Relaxed structures: P-4m2 AlInP2(100) [zincblende (110)] on F-43m BN(110)

3 cells of AlInP2(100) on 8 of BN(110), with [011] along [001]; the film is strained by +4.2% and +3.7% in the plane and −2.1% along its normal. The learned potential PET-MAD placed the film on the substrate, for up to three pairs of terminations. DFT then relaxed up to 6 Å on each side of the interface, with the rest of the substrate held and the rest of the film rigid, and the same atoms of each slab alone.

The strained slab of P-4m2 AlInP2(100) [zincblende (110)] alone (15 Al, 15 In and 30 P atoms), relaxed in r2SCAN+rVV10:
60
Lattice="0 7.2211 0 -10.2122 0 0 0 0 32" pbc="T T F"
P -9.831 1.19 7.059
P -3.022 3.597 7.059
P -6.426 6.005 7.06
Al -7.548 0.809 7.679
Al -0.74 3.216 7.679
Al -4.144 5.622 7.679
In -3.931 2.31 9.088
In -7.335 4.716 9.089
In -0.527 7.123 9.088
P -6.518 2.262 9.217
P -9.922 4.67 9.217
P -3.114 7.077 9.217
P -9.804 1.229 11.118
P -2.995 3.636 11.118
P -6.399 6.043 11.118
Al -7.345 1.095 11.163
Al -0.537 3.502 11.163
Al -3.941 5.909 11.163
P -6.534 2.246 13.097
In -3.936 2.308 13.098
P -9.938 4.654 13.097
In -7.34 4.715 13.098
P -3.13 7.061 13.097
In -0.532 7.122 13.098
Al -7.333 1.107 15.055
P -9.784 1.247 15.055
Al -0.525 3.514 15.055
P -2.976 3.654 15.055
Al -3.929 5.921 15.055
P -6.38 6.061 15.055
P -6.534 2.246 17.011
In -3.936 2.308 17.012
P -9.938 4.654 17.011
In -7.34 4.715 17.012
P -3.13 7.061 17.011
In -0.532 7.122 17.012
Al -7.333 1.107 18.969
P -9.784 1.247 18.969
Al -0.525 3.514 18.969
P -2.976 3.654 18.969
Al -3.929 5.921 18.969
P -6.38 6.061 18.969
P -6.548 2.215 20.933
In -3.938 2.295 20.898
P -9.952 4.622 20.933
In -7.342 4.702 20.898
P -3.144 7.029 20.933
In -0.534 7.109 20.898
Al -7.345 1.081 22.933
P -9.794 1.23 22.921
Al -0.537 3.488 22.933
P -2.985 3.637 22.921
Al -3.941 5.895 22.933
P -6.389 6.044 22.921
In -4.18 1.959 24.387
In -7.584 4.366 24.387
In -0.776 6.773 24.387
P -6.623 2.113 24.941
P -10.027 4.52 24.941
P -3.219 6.927 24.941

The interface (15 Al, 88 B, 15 In, 88 N and 30 P atoms), relaxed in r2SCAN+rVV10:
236
Lattice="0 7.2211 0 -10.2122 0 0 0 0 48" pbc="T T F"
N -8.936 2.765 7.254
N -6.383 2.765 7.254
N -3.83 2.765 7.254
N -1.277 2.765 7.254
N -8.936 6.375 7.254
N -6.383 6.375 7.254
N -3.83 6.375 7.254
N -1.277 6.375 7.254
B -7.66 3.421 7.473
B -5.107 3.421 7.473
B -2.554 3.421 7.473
B -0.001 3.421 7.473
B -7.66 7.031 7.473
B -5.107 7.031 7.473
B -2.554 7.031 7.473
B -0.001 7.031 7.473
N -7.66 0.923 8.495
N -5.106 0.923 8.495
N -2.553 0.923 8.495
N 0 0.923 8.495
B -8.936 1.801 8.477
B -6.383 1.801 8.477
B -3.83 1.801 8.477
B -1.277 1.801 8.477
N -7.66 4.534 8.495
N -5.106 4.534 8.495
N -2.553 4.534 8.495
N 0 4.534 8.495
B -8.936 5.412 8.477
B -6.383 5.412 8.477
B -3.83 5.412 8.477
B -1.277 5.412 8.477
N -8.936 2.706 9.802
N -6.383 2.706 9.802
N -3.83 2.706 9.802
N -1.277 2.706 9.802
B -7.659 3.607 9.818
B -5.106 3.607 9.818
B -2.553 3.607 9.818
B 0 3.607 9.818
N -8.936 6.317 9.802
N -6.383 6.317 9.802
N -3.83 6.317 9.802
N -1.277 6.317 9.802
B -7.659 7.217 9.818
B -5.106 7.217 9.818
B -2.553 7.217 9.818
B 0 7.217 9.818
N -7.659 0.903 11.07
N -5.106 0.903 11.07
N -2.553 0.903 11.07
N 0 0.903 11.07
B -8.936 1.805 11.07
B -6.383 1.805 11.07
B -3.83 1.805 11.07
B -1.276 1.805 11.07
N -7.659 4.513 11.07
N -5.106 4.513 11.07
N -2.553 4.513 11.07
N 0 4.513 11.07
B -8.936 5.416 11.07
B -6.383 5.416 11.07
B -3.83 5.416 11.07
B -1.276 5.416 11.07
B -7.659 0 12.347
B -5.106 0 12.347
B -2.553 0 12.347
B 0 0 12.347
N -8.936 2.708 12.347
N -6.383 2.708 12.347
N -3.83 2.708 12.347
N -1.276 2.708 12.347
B -7.659 3.611 12.347
B -5.106 3.611 12.347
B -2.553 3.611 12.347
B 0 3.611 12.347
N -8.936 6.319 12.347
N -6.383 6.319 12.347
N -3.83 6.319 12.347
N -1.276 6.319 12.347
N -7.659 0.903 13.623
N -5.106 0.903 13.623
N -2.553 0.903 13.623
N 0 0.903 13.623
B -8.936 1.805 13.623
B -6.383 1.805 13.623
B -3.83 1.805 13.623
B -1.276 1.805 13.623
N -7.659 4.513 13.623
N -5.106 4.513 13.623
N -2.553 4.513 13.623
N 0 4.513 13.623
B -8.936 5.416 13.623
B -6.383 5.416 13.623
B -3.83 5.416 13.623
B -1.276 5.416 13.623
B -7.659 0 14.9
B -5.106 0 14.9
B -2.553 0 14.9
B 0 0 14.9
N -8.936 2.708 14.9
N -6.383 2.708 14.9
N -3.83 2.708 14.9
N -1.276 2.708 14.9
B -7.659 3.611 14.9
B -5.106 3.611 14.9
B -2.553 3.611 14.9
B 0 3.611 14.9
N -8.936 6.319 14.9
N -6.383 6.319 14.9
N -3.83 6.319 14.9
N -1.276 6.319 14.9
N -7.659 0.903 16.176
N -5.106 0.903 16.176
N -2.553 0.903 16.176
N 0 0.903 16.176
B -8.936 1.805 16.176
B -6.383 1.805 16.176
B -3.83 1.805 16.176
B -1.276 1.805 16.176
N -7.659 4.513 16.176
N -5.106 4.513 16.176
N -2.553 4.513 16.176
N 0 4.513 16.176
B -8.936 5.416 16.176
B -6.383 5.416 16.176
B -3.83 5.416 16.176
B -1.276 5.416 16.176
N -6.381 2.703 17.45
N -3.831 2.707 17.444
N -1.281 2.704 17.434
B -7.658 3.6 17.436
B -5.107 3.602 17.434
B -2.555 3.603 17.434
B -0.004 3.601 17.434
N -8.934 6.313 17.444
N -3.831 6.315 17.446
N -1.276 6.312 17.448
B -10.211 7.212 17.435
B -7.659 7.214 17.436
B -5.104 7.216 17.442
B -2.555 7.21 17.432
N -8.937 2.703 17.453
N -6.381 6.319 17.45
N -2.558 0.914 18.748
N -0.001 0.919 18.749
N -7.656 0.922 18.761
N -5.107 0.917 18.764
B -8.938 1.793 18.784
B -6.38 1.796 18.788
B -3.833 1.794 18.779
B -1.278 1.794 18.763
N -7.66 4.525 18.753
N -5.107 4.529 18.753
N -2.553 4.528 18.753
N -0.001 4.524 18.757
B -8.937 5.404 18.781
B -6.384 5.405 18.779
B -3.828 5.404 18.775
B -1.278 5.402 18.783
B -7.657 3.436 19.798
B -5.104 3.428 19.787
B -2.553 3.424 19.788
B -0.006 3.42 19.783
B -7.66 7.029 19.785
B -5.107 7.044 19.826
B -2.558 7.034 19.782
B -0.001 7.04 19.779
N -1.276 2.749 19.962
N -8.937 2.763 20.018
N -6.383 2.769 20.006
N -3.829 2.761 19.993
N -8.942 6.379 19.977
N -6.387 6.358 20.001
N -3.827 6.358 19.994
N -1.278 6.379 20.004
P -4.912 0.488 22.895
P -1.526 2.888 23.004
P -8.304 5.242 22.957
In -2.46 0.605 23.436
In -9.267 2.979 23.407
In -5.852 5.438 23.415
P -8.092 1.344 24.926
Al -5.641 1.505 24.907
P -4.694 3.772 24.938
P -1.279 6.174 24.936
Al -9.032 6.29 24.935
Al -2.236 3.908 24.983
In -2.238 0.318 26.936
P -4.846 0.396 26.925
In -9.04 2.716 26.929
In -5.654 5.132 26.935
P -8.254 5.199 26.945
P -1.432 2.796 26.966
P -8.096 1.375 28.89
Al -5.644 1.515 28.89
P -4.691 3.782 28.89
Al -2.24 3.922 28.89
P -1.288 6.189 28.89
Al -9.048 6.329 28.89
In -2.248 0.314 30.847
P -4.845 0.375 30.847
In -9.056 2.721 30.847
P -1.441 2.783 30.847
In -5.652 5.128 30.847
P -8.249 5.19 30.847
P -8.096 1.375 32.804
Al -5.644 1.515 32.804
P -4.691 3.782 32.804
Al -2.24 3.922 32.804
P -1.288 6.189 32.804
Al -9.048 6.329 32.804
In -2.248 0.314 34.761
P -4.845 0.375 34.761
In -9.056 2.721 34.761
P -1.441 2.783 34.761
In -5.652 5.128 34.761
P -8.249 5.19 34.761
P -8.116 1.395 36.743
Al -5.655 1.526 36.695
P -4.712 3.802 36.743
Al -2.251 3.933 36.695
P -1.308 6.209 36.743
Al -9.059 6.34 36.695
P -4.832 0.36 38.643
P -1.428 2.767 38.643
P -8.236 5.174 38.643
In -2.244 0.313 38.772
In -9.053 2.72 38.772
In -5.648 5.127 38.772
Al -5.86 1.817 40.181
Al -2.456 4.224 40.181
Al -9.264 6.631 40.181
P -8.143 1.437 40.801
P -4.739 3.845 40.801
P -1.335 6.252 40.801

The strained slab of P-4m2 AlInP2(100) [zincblende (110)] alone (15 Al, 15 In and 30 P atoms), relaxed in r2SCAN+rVV10:
60
Lattice="0 7.2211 0 -10.2122 0 0 0 0 32" pbc="T T F"
P -4.908 0.488 7.06
P -1.504 2.894 7.06
P -8.311 5.301 7.059
In -2.462 0.639 7.606
In -9.27 3.045 7.605
In -5.865 5.452 7.605
P -8.082 1.366 9.077
Al -5.628 1.506 9.065
P -4.678 3.773 9.077
Al -2.223 3.914 9.065
P -1.273 6.182 9.078
Al -9.031 6.319 9.065
In -2.228 0.313 11.086
P -4.835 0.392 11.069
In -9.036 2.72 11.085
P -1.43 2.799 11.069
In -5.632 5.127 11.085
P -8.238 5.206 11.069
P -8.076 1.366 13.03
Al -5.625 1.506 13.03
P -4.672 3.773 13.03
Al -2.22 3.913 13.03
P -1.268 6.181 13.03
Al -9.029 6.32 13.03
In -2.228 0.305 14.987
P -4.826 0.367 14.987
In -9.036 2.712 14.987
P -1.422 2.774 14.987
In -5.632 5.119 14.987
P -8.23 5.181 14.987
P -8.076 1.366 16.945
Al -5.625 1.506 16.944
P -4.672 3.773 16.945
Al -2.22 3.913 16.944
P -1.268 6.181 16.945
Al -9.029 6.32 16.944
In -2.228 0.305 18.901
P -4.826 0.367 18.901
In -9.036 2.712 18.901
P -1.422 2.774 18.901
In -5.632 5.119 18.901
P -8.23 5.181 18.901
Al -5.636 1.517 20.836
Al -2.232 3.924 20.836
Al -9.04 6.331 20.836
P -8.097 1.386 20.884
P -4.693 3.793 20.884
P -1.289 6.2 20.884
P -4.812 0.351 22.784
P -1.408 2.758 22.784
P -8.216 5.165 22.784
In -2.225 0.305 22.913
In -9.033 2.712 22.913
In -5.629 5.119 22.913
Al -5.841 1.808 24.321
Al -2.437 4.216 24.321
Al -9.245 6.623 24.321
P -8.124 1.429 24.941
P -4.72 3.836 24.941
P -1.316 6.243 24.941
